Relaxed structures: amorphous Ta58Ge31Al11 oxide

A learned potential made each cell by melting and quenching, and DFT then relaxed it at 0 K.

A cell of the glass, with its volume free (Al4Ge9O69Ta18), relaxed in r2SCAN+rVV10:
100
Lattice="11.3087 0 0 0 11.3087 0 0 0 11.3087" pbc="T T T"
O 6.673 1.878 0.064
Ta 8.879 5.747 0.314
O 4.432 0.37 0.543
O 2.867 5.007 0.6
O 2.021 10.396 0.927
O 10.172 4.67 1.335
O 9.276 7.38 1.251
Ge 10.292 8.745 1.433
O 11.147 0.9 1.466
O 2.48 1.928 1.603
O 5.772 8.408 1.593
Ta 3.23 0.08 2.001
O 7.691 5.355 1.961
O 9.281 10.083 1.952
O 5.011 4.781 2.401
Ta 3.148 5.262 2.402
O 0.311 8.411 2.514
Ge 10.05 0.149 2.713
O 3.48 7.052 2.717
O 1.307 5.037 2.78
O 8.789 1.319 2.934
O 3.64 9.748 2.883
Ta 10.721 4.588 3.114
Ge 1.809 2.273 3.199
O 4.623 0.829 3.29
Ta 6.602 5.082 3.403
Ta 4.856 8.395 3.369
O 0.199 2.778 3.455
O 2.041 0.564 3.657
O 3.043 3.479 3.793
O 6.67 3.259 3.94
O 10.562 6.289 3.851
O 6.046 6.938 3.916
O 9.218 3.839 4.004
O 10.925 10.94 4.057
Ta 0.48 7.783 4.337
O 5.91 9.827 4.315
Ta 8.211 2.236 4.491
O 1.655 9.346 4.828
Ta 5.054 0.458 5.03
O 6.915 0.898 5.051
O 4.803 5.053 5.076
O 1.665 6.538 5.1
Al 1.035 11.098 5.072
O 7.441 5.598 5.236
O 4.2 7.975 5.222
Ge 3.826 3.671 5.414
O 8.686 9.864 5.595
O 9.544 1.362 5.694
O 10.641 8.168 5.695
Al 7.01 9.592 5.682
O 4.466 2.126 5.846
O 1.419 1.404 5.948
O 3.724 10.679 5.869
Al 3.003 9.062 5.95
O 0.147 4.099 6.135
Ta 5.632 6.607 6.149
O 8.089 3.105 6.446
Al 1.222 5.5 6.414
O 2.555 4.204 6.516
O 6.729 8.067 6.475
O 0.24 10.547 6.647
Ge 7.873 4.819 6.767
Ta 9.997 9.605 6.89
O 6.255 10.679 6.902
Ta 1.014 2.749 7.096
O 2.279 8.274 7.329
Ta 9.127 1.569 7.509
O 6.378 5.348 7.494
O 9.273 5.377 7.605
O 4.393 6.804 7.573
O 0.57 6.19 7.879
O 9.105 11.077 7.982
O 10.774 2.193 8.174
O 9.855 8.236 8.241
Ge 10.276 6.541 8.458
O 4.208 9.356 8.557
Ta 5.621 10.438 8.632
O 7.718 2.132 8.74
O 2.062 2.956 8.685
Ta 3.122 7.54 8.819
O 5.053 0.805 9.225
O 2.675 5.663 9.355
O 1.992 8.615 9.995
O 6.608 9.56 10
O 0.798 0.177 10.111
Ta 2.555 4.026 10.24
O 10.052 6.176 10.161
Ge 7.967 2.536 10.408
O 4.529 7.494 10.35
O 4.157 3.064 10.533
O 9.511 1.724 10.739
O 8.182 4.195 10.7
Ge 5.052 1.597 10.799
Ge 1.155 9.857 10.827
O 7.288 6.719 10.863
O 0.903 3.239 10.98
Ta 0.01 1.587 11.08
Ta 6.08 8.059 11.097
O 10.882 9.232 11.165

A cell of the glass, with its volume free (Al3Ge10O67Ta17), relaxed in r2SCAN+rVV10:
97
Lattice="10.9139 0 0 0 10.9139 0 0 0 10.9139" pbc="T T T"
O 2.402 2.554 0.125
O 3.17 5.218 0.092
Ta 7.176 3.029 0.203
O 10.746 0.836 0.288
O 7.609 5.069 0.294
Ge 6.761 6.631 0.341
O 7.856 10.066 0.439
O 4.243 0.39 0.511
Ta 9.682 5.341 0.498
Al 0.386 8.415 0.591
O 0.504 4.608 0.908
Ta 3.401 6.948 0.86
O 1.646 7.367 1.141
O 8.09 7.474 1.098
O 5.551 3.274 1.176
O 1.715 10.057 1.25
O 5.422 6.562 1.493
O 10.27 9.345 1.723
Ge 3.397 10.297 1.665
Al 0.247 0.007 1.765
O 7.939 2.8 1.86
O 4.008 8.681 1.867
Ta 8.278 9.197 2.067
O 9.353 5.413 2.306
O 6.454 8.983 2.678
Ta 6.148 3.096 3.044
O 3.483 6.446 2.991
O 0.677 0.941 3.131
O 3.775 0.152 3.196
O 8.513 10.757 3.231
Ta 5.225 7.714 3.306
O 6.389 1.396 3.66
O 0.529 6.794 3.713
O 10.061 3.102 3.793
Ge 9.058 4.486 3.793
O 8.877 8.184 3.776
O 7.321 4.288 3.927
O 1.592 4.145 3.979
O 4.657 3.403 4.145
Ta 2.045 5.913 4.15
Ta 0.823 2.29 4.368
O 6.531 6.866 4.366
O 4.284 8.63 4.591
Ta 7.597 0.316 4.813
O 2.597 1.938 4.924
Ta 9.95 7.411 5.027
Ta 4.141 10.602 4.983
O 9.59 5.533 5.082
O 6.125 10.209 5.257
O 0.464 8.577 5.473
O 4.586 5.702 5.61
O 8.1 1.97 5.719
Ge 4.022 2.778 5.748
O 2.519 10.155 5.71
O 10.862 1.676 5.924
O 2.128 6.401 5.991
Ge 6.173 6.358 6.019
O 8.917 10.577 6.121
O 4.578 1.107 6.191
O 2.863 3.823 6.691
O 7.352 5.384 6.732
O 5.459 3.354 6.772
Ge 3.402 5.469 6.91
O 9.313 7.565 6.856
Ta 9.356 1.277 7.009
O 5.883 7.758 7.026
Ta 1.558 8.987 6.969
O 0.514 10.337 7.637
O 9.237 3.426 7.699
O 3.316 8.772 7.778
O 7.06 0.981 7.938
Ge 5.939 2.342 8.094
Al 8 4.693 8.125
O 0.704 7.609 8.089
O 3.99 6.175 8.341
O 0.153 1.877 8.479
Ta 4.861 8.014 8.614
Ta 9.812 7.61 8.716
O 9.242 0.353 8.827
Ge 10.444 3.411 8.997
O 9.1 5.794 9.041
O 4.531 2.116 9.138
O 6.892 3.609 9.056
O 8.434 8.839 9.068
O 5.825 9.679 9.124
O 0.968 4.411 9.189
Ta 0.321 0.169 9.523
O 2.224 0.322 9.498
Ta 7.477 10.517 9.502
O 6.241 6.966 9.669
O 0.027 9.223 9.961
Ge 3.423 1.363 10.218
O 3.795 7.959 10.305
O 7.041 1.307 10.474
O 9.423 3.542 10.466
Ge 1.822 4.167 10.748
O 10.361 7.003 10.772

A cell of the glass, with its volume free (Al3Ge10O72Ta19), relaxed in r2SCAN+rVV10:
104
Lattice="11.3018 0 0 0 11.3018 0 0 0 11.3018" pbc="T T T"
Ge 7.797 1.604 0.047
O 2.664 8.082 0.139
O 7.781 11.131 0.101
O 3.768 0.466 0.166
O 7.705 7.569 0.513
Ta 0.872 8.309 0.475
O 9.687 1.683 0.568
O 5.015 9.363 0.627
O 9.911 9.132 0.651
O 0.446 6.587 0.893
Ta 2.916 2.244 1.119
O 10.089 4.522 1.111
O 1.46 0.977 1.319
Ge 4.503 10.782 1.441
O 6.892 5.284 1.641
O 7.746 2.527 1.708
Ge 9.582 3.002 1.737
O 1.763 3.676 1.764
O 4.606 2.545 1.983
Ta 8.57 8.409 2.046
O 1.042 9.45 1.966
O 5.921 0.106 2.319
O 3.362 10.881 2.743
O 10.057 7.551 2.756
O 8.342 10.02 2.949
Ta 1.234 11.106 2.857
Ta 6.16 2.18 3.083
O 10.579 2.712 3.134
O 7.381 7.454 3.141
O 4.892 5.731 3.305
O 10.651 11.288 3.294
O 0.286 5.263 3.462
Ta 0.981 3.531 3.597
Ta 6.869 5.638 3.572
O 2.056 1.741 3.716
Ge 10.254 6.258 3.927
O 6.602 3.718 3.978
O 8.781 5.321 3.977
O 7.451 0.949 4.083
O 5.458 9.035 4.093
O 4.916 1.427 4.312
Ta 5.831 10.864 4.359
O 2.579 4.387 4.534
Ge 3.721 5.748 4.547
Ta 9.175 11.095 4.497
O 1.754 10.666 4.602
O 2.859 7.235 4.927
Ta 3.017 0.775 5.251
O 6.47 6.465 5.31
O 10.812 7.08 5.341
O 9.838 9.594 5.408
O 0.629 3.269 5.518
O 7.198 10.191 5.494
O 9.961 1.097 5.649
Ta 6.247 8.262 5.744
O 4.403 10.856 5.699
O 3.397 2.414 6.168
O 4.054 5.449 6.286
O 1.601 0.692 6.625
Ta 10.901 8.498 6.629
Ta 2.437 3.983 6.716
Ta 0.128 1.797 6.811
O 4.726 8.183 6.758
Ta 2.958 7.207 6.883
O 1.513 8.414 6.914
O 7.57 8.244 7.116
O 1.761 5.757 7.245
O 11.015 10.186 7.649
O 1.24 3.105 7.834
O 10.072 7.431 7.871
O 9.024 4.481 7.959
O 6.47 3.057 8.273
O 10.584 1.591 8.396
O 3.659 4.014 8.405
Al 9.466 6.018 8.697
O 4.275 1.175 8.775
Ge 7.525 8.305 8.841
O 3.657 6.935 8.903
Ge 7.981 3.573 8.978
Ge 0.416 10.466 9.194
O 8.719 9.471 9.306
O 7.892 6.654 9.388
O 5.964 8.712 9.405
O 3.491 9.753 9.414
O 1.58 0.374 9.527
Ta 5.006 2.719 9.459
Al 3.276 0.129 9.738
Ge 3.629 5.317 9.666
O 8.621 2.081 9.763
O 10.686 5.639 9.861
O 0.528 8.914 10.004
Al 10.465 1.779 10.151
O 5.215 4.676 10.226
O 10.477 11.242 10.29
Ta 4.344 8.415 10.401
O 7.784 4.407 10.523
O 0.257 3.052 10.628
O 2.17 5.249 10.593
O 6.146 2.01 10.832
O 3.36 2.838 10.766
Ge 9.142 10.206 10.806
Ta 0.365 4.841 11.164
Ta 6.801 5.951 11.203
O 5.124 6.805 11.207

A cell of the glass, with its volume free (Al4Ge9O69Ta18), relaxed in r2SCAN+rVV10:
100
Lattice="10.9456 0 0 0 10.9456 0 0 0 10.9456" pbc="T T T"
O 1.57 2.155 0.088
Ge 3.444 10.199 0.195
Ta 0.025 8.707 0.484
O 4.105 8.576 0.568
O 7.588 1.156 0.715
Ta 0.159 2.983 0.907
O 1.857 9.379 0.895
O 5.549 3.962 1.01
O 1.028 4.671 1.16
O 10.244 0.543 1.362
Ta 7.373 3.013 1.415
O 9.432 9.196 1.428
O 3.252 0.488 1.501
O 9.292 3.012 1.652
O 3.668 5.902 1.678
Ta 2.869 7.606 1.661
O 0.883 7.537 2.093
Ge 4.53 4.56 2.35
O 7.596 4.601 2.499
O 3.515 3.165 2.66
O 6.487 7.259 2.673
O 0.975 2.314 2.771
Ge 9.589 10.466 2.809
O 6.555 2.145 2.889
Ta 2.869 1.463 2.976
O 10.057 5.822 3.075
O 7.921 10.763 3.341
O 3.378 8.197 3.38
O 10.784 9.32 3.619
Ge 8.822 4.758 3.745
O 5.113 5.077 3.888
Ta 0.105 7.154 3.937
O 4.444 0.916 3.958
O 10.405 0.619 4.174
Al 10.86 2.331 4.221
O 1.864 6.292 4.184
Ta 6.345 6.557 4.248
Ta 6.62 0.927 4.345
O 9.502 3.341 4.409
O 2.18 0.201 4.496
O 7.858 5.602 4.944
O 9.462 7.726 4.896
Ta 2.924 7.465 5.226
O 7.028 8.311 5.212
O 1.198 8.441 5.34
Ta 0.553 10.3 5.336
Al 3.816 0.061 5.48
O 6.091 2.365 5.53
O 4.867 7.166 5.533
O 5.691 10.482 5.461
O 8.102 0.982 5.632
O 0.971 2.36 5.602
O 10.868 5.847 5.709
O 3.658 9.246 5.968
O 9.748 9.972 6.295
Ta 8.643 8.364 6.439
Ta 5.584 8.813 6.511
O 3.946 1.209 6.817
O 2.605 6.506 6.886
O 1.355 10.491 7.036
Ge 5.425 2.068 7.122
Ge 0.628 2.362 7.291
O 7.52 9.801 7.339
Ta 8.567 0.616 7.362
O 7.008 7.402 7.409
Ta 10.528 5.734 7.483
O 10.406 1.073 7.604
O 9.848 7.534 7.633
O 10.592 3.766 7.74
O 8.331 2.485 7.881
O 5.513 3.585 8.01
O 6.494 0.99 8.11
O 5.119 9.724 8.145
O 1.977 2.446 8.306
O 8.791 5.302 8.31
O 4.702 7.31 8.352
Al 1.452 10.008 8.728
O 0.997 5.834 8.819
Ta 2.894 6.771 8.764
O 2.303 8.507 8.767
Ge 6.35 7.152 9.04
Ta 8.925 3.64 9.179
Ta 6.368 10.366 9.385
O 8.418 10.855 9.467
O 3.731 5.15 9.599
O 2.634 0.032 9.704
Al 2.676 1.831 9.734
Ta 5.214 4.06 9.835
O 0.081 9.742 9.847
O 6.391 5.683 9.872
O 6.829 8.585 9.919
O 4.242 2.47 10.092
O 9.948 2.092 10.215
O 7.398 3.441 10.351
O 10.379 4.355 10.402
Ge 0.607 5.736 10.708
O 5.114 10.801 10.656
O 2.057 6.846 10.759
O 10.359 7.049 10.792
Ge 9.098 0.704 10.917

A cell of the glass, with its volume free (Al3Ge10O67Ta17), relaxed in r2SCAN+rVV10:
97
Lattice="11.2034 0 0 0 11.2034 0 0 0 11.2034" pbc="T T T"
O 8.361 0.342 0.093
O 10.615 9.96 0.333
O 5.527 7.951 0.396
Al 1.849 1.589 0.535
O 4.003 10.055 0.796
O 2.973 2.876 0.984
Ta 8.287 6.894 1.034
O 0.921 7.386 0.985
O 9.762 5.878 1.101
Ta 8.777 10.033 1.197
O 4.88 5.071 1.367
O 6.982 9.628 1.607
Ta 0.597 5.584 1.716
Ge 5.237 9.218 1.737
O 1.719 0.575 1.916
O 9.373 8.335 2.145
Ta 3.736 3.821 2.318
O 2.301 5.169 2.349
O 10.99 3.905 2.442
O 5.453 2.886 2.72
O 7.2 6.586 2.68
O 4.747 7.809 2.817
O 9.048 10.915 2.845
O 0.299 9.753 3.248
Ge 0.868 0.185 3.312
O 5.128 10.221 3.296
O 0.016 6.497 3.357
O 10.722 1.323 3.655
O 2.968 2.888 3.849
Ta 10.577 8.158 3.81
Ta 5.828 6.778 3.895
Ta 10.319 3.25 4.066
O 4.571 5.272 4.094
O 6.972 0.805 4.185
Ge 5.924 2.229 4.229
O 8.931 4.55 4.359
Ta 8.918 0.321 4.624
O 9.039 7.817 4.726
O 1.84 0.421 4.777
O 4.612 1.198 4.861
O 6.128 8.366 5.036
Ta 5.804 10.421 5.014
O 8.946 2.129 5.111
O 2.251 6.411 5.129
O 0.332 3.649 5.322
O 6.376 3.468 5.383
O 7.825 10.045 5.376
Ta 2.832 1.854 5.483
Ge 3.506 5.281 5.52
O 7.073 6.217 5.53
O 0.308 8.31 5.519
Ge 7.727 4.575 5.633
O 10.4 10.917 5.739
Al 7.76 8.084 5.838
O 2.766 3.775 6.125
O 4.256 10.066 6.132
Ge 1.127 7.058 6.344
O 6.261 0.253 6.828
O 0.146 5.665 6.814
O 4.476 5.851 6.799
O 1.126 1.906 6.936
O 3.651 1.506 7.206
O 8.4 4.171 7.216
Ta 0.13 0.188 7.289
Ta 1.02 4.031 7.259
Ge 4.64 0.096 7.396
O 8.299 8.062 7.521
O 1.633 10.351 7.536
O 1.998 7.568 7.752
O 9.903 1.465 7.937
O 2.262 4.902 8.307
Al 2.737 9.153 8.371
O 10.257 10.187 8.443
Ta 8.914 2.902 8.526
O 4.196 8.089 8.497
Ta 3.735 6.315 8.586
O 11.007 3.627 8.686
O 4.085 10.471 8.862
O 7.409 1.918 9.023
Ta 8.975 8.936 8.99
O 7.548 10.211 9.12
O 5.405 5.65 9.262
O 10.551 7.815 9.583
Ge 7.191 0.475 10.002
O 1.989 9.198 9.999
O 9.197 3.523 10.319
O 2.676 0.829 10.44
Ge 10.956 3.551 10.526
O 3.367 6.359 10.509
O 5.599 0.699 10.636
Ge 4.055 11.06 10.577
Ta 0.485 8.593 10.84
O 8.457 8.43 10.936
O 0.304 2.053 11.096
O 0.687 4.861 11.121
Ta 5.198 6.193 11.109
O 7.191 5.848 11.187

A cell of the glass, with its volume free (Al4Ge9O69Ta18), relaxed in r2SCAN+rVV10:
100
Lattice="10.9373 0 0 0 10.9373 0 0 0 10.9373" pbc="T T T"
Ta 6.081 6.902 -0.001
O 7.002 1.15 0.309
O 3.238 0.977 0.375
O 1.186 9.994 0.373
Ta 3.101 9.959 0.539
Ge 6.935 10.117 0.508
Al 8.032 2.932 0.613
O 6.975 8.306 0.793
O 0.351 3.386 1.143
O 8.714 4.572 1.219
O 0.981 6.292 1.205
O 3.193 8.218 1.271
O 5.242 10.236 1.256
O 4.949 6.26 1.404
Ta 3.016 6.231 1.583
Ta 10.387 5.051 1.725
O 8.253 10.21 1.75
O 9.137 1.861 1.774
O 3.014 4.343 1.816
O 6.722 3.308 1.893
Al 10.861 2.172 2.348
O 1.614 1.716 2.762
Al 2.946 2.903 2.829
O 2.999 10.457 2.783
O 4.444 1.922 2.976
Ta 8.555 0.472 3.102
O 10.287 6.412 3.126
O 6.59 0.632 3.238
Ta 4.864 10.484 3.27
Ta 6.171 2.621 3.437
O 10.419 3.647 3.355
O 2.299 6.618 3.372
O 10.516 0.696 3.456
O 5.07 8.671 3.711
O 0.898 9.018 3.708
Ta 1.37 10.88 3.847
O 8.105 2.274 4.271
Ta 0.736 7.112 4.267
O 2.892 3.722 4.396
O 5.716 3.981 4.609
Ge 9.32 3.516 4.719
O 8.59 10.348 4.689
O 7.123 7.256 4.812
O 8.421 4.972 4.925
O 4.764 0.059 5.029
Ge 5.435 7.576 5.061
O 0.522 5.379 5.226
O 4.395 6.189 5.194
O 2.275 0.618 5.258
O 9.68 7.875 5.428
Ta 4.072 4.32 5.664
Ge 9.487 9.576 5.944
O 0.225 10.198 5.914
Ta 8.392 6.485 6.011
O 1.321 7.627 6.093
O 10.141 3.2 6.237
O 4.371 2.463 6.309
O 5.487 8.424 6.574
Ta 3.814 0.721 6.661
O 2.515 4.676 6.945
Ge 1.371 9.166 6.887
O 3.036 9.649 6.879
Ta 0.459 4.918 7.061
O 9.819 5.9 7.266
O 7.145 6.258 7.397
O 8.537 9.335 7.408
O 4.93 4.679 7.576
O 9.656 0.757 7.669
O 7.787 3.687 7.654
O 5.07 10.742 7.73
O 2.478 1.154 7.98
O 3.516 7.23 8.018
Ta 9.244 2.537 8.072
Ta 4.537 8.882 8.147
O 0.033 3.502 8.414
O 7.526 1.288 8.471
O 1.239 5.972 8.539
O 0.813 9.422 8.479
Ta 6.595 4.88 8.664
Ta 3.334 5.459 8.685
Ge 8.443 10.602 8.685
O 4.707 1.898 9.246
O 2.713 3.789 9.581
O 5.483 8.02 9.561
Ge 6.317 1.727 9.719
Ta 2.738 1.904 9.704
O 3.472 9.649 9.707
O 7.007 10.06 9.666
O 5.001 5.506 9.772
O 9.264 2.699 10.042
O 7.448 5.942 10.036
O 6.811 3.419 10.1
Ge 0.09 9.451 10.053
O 9.564 10.374 10.057
O 0.939 1.78 10.172
Al 0.036 3.288 10.276
Ge 0.82 6.398 10.285
O 10.665 7.765 10.291
O 10.616 5.06 10.521
O 2.663 6.29 10.464
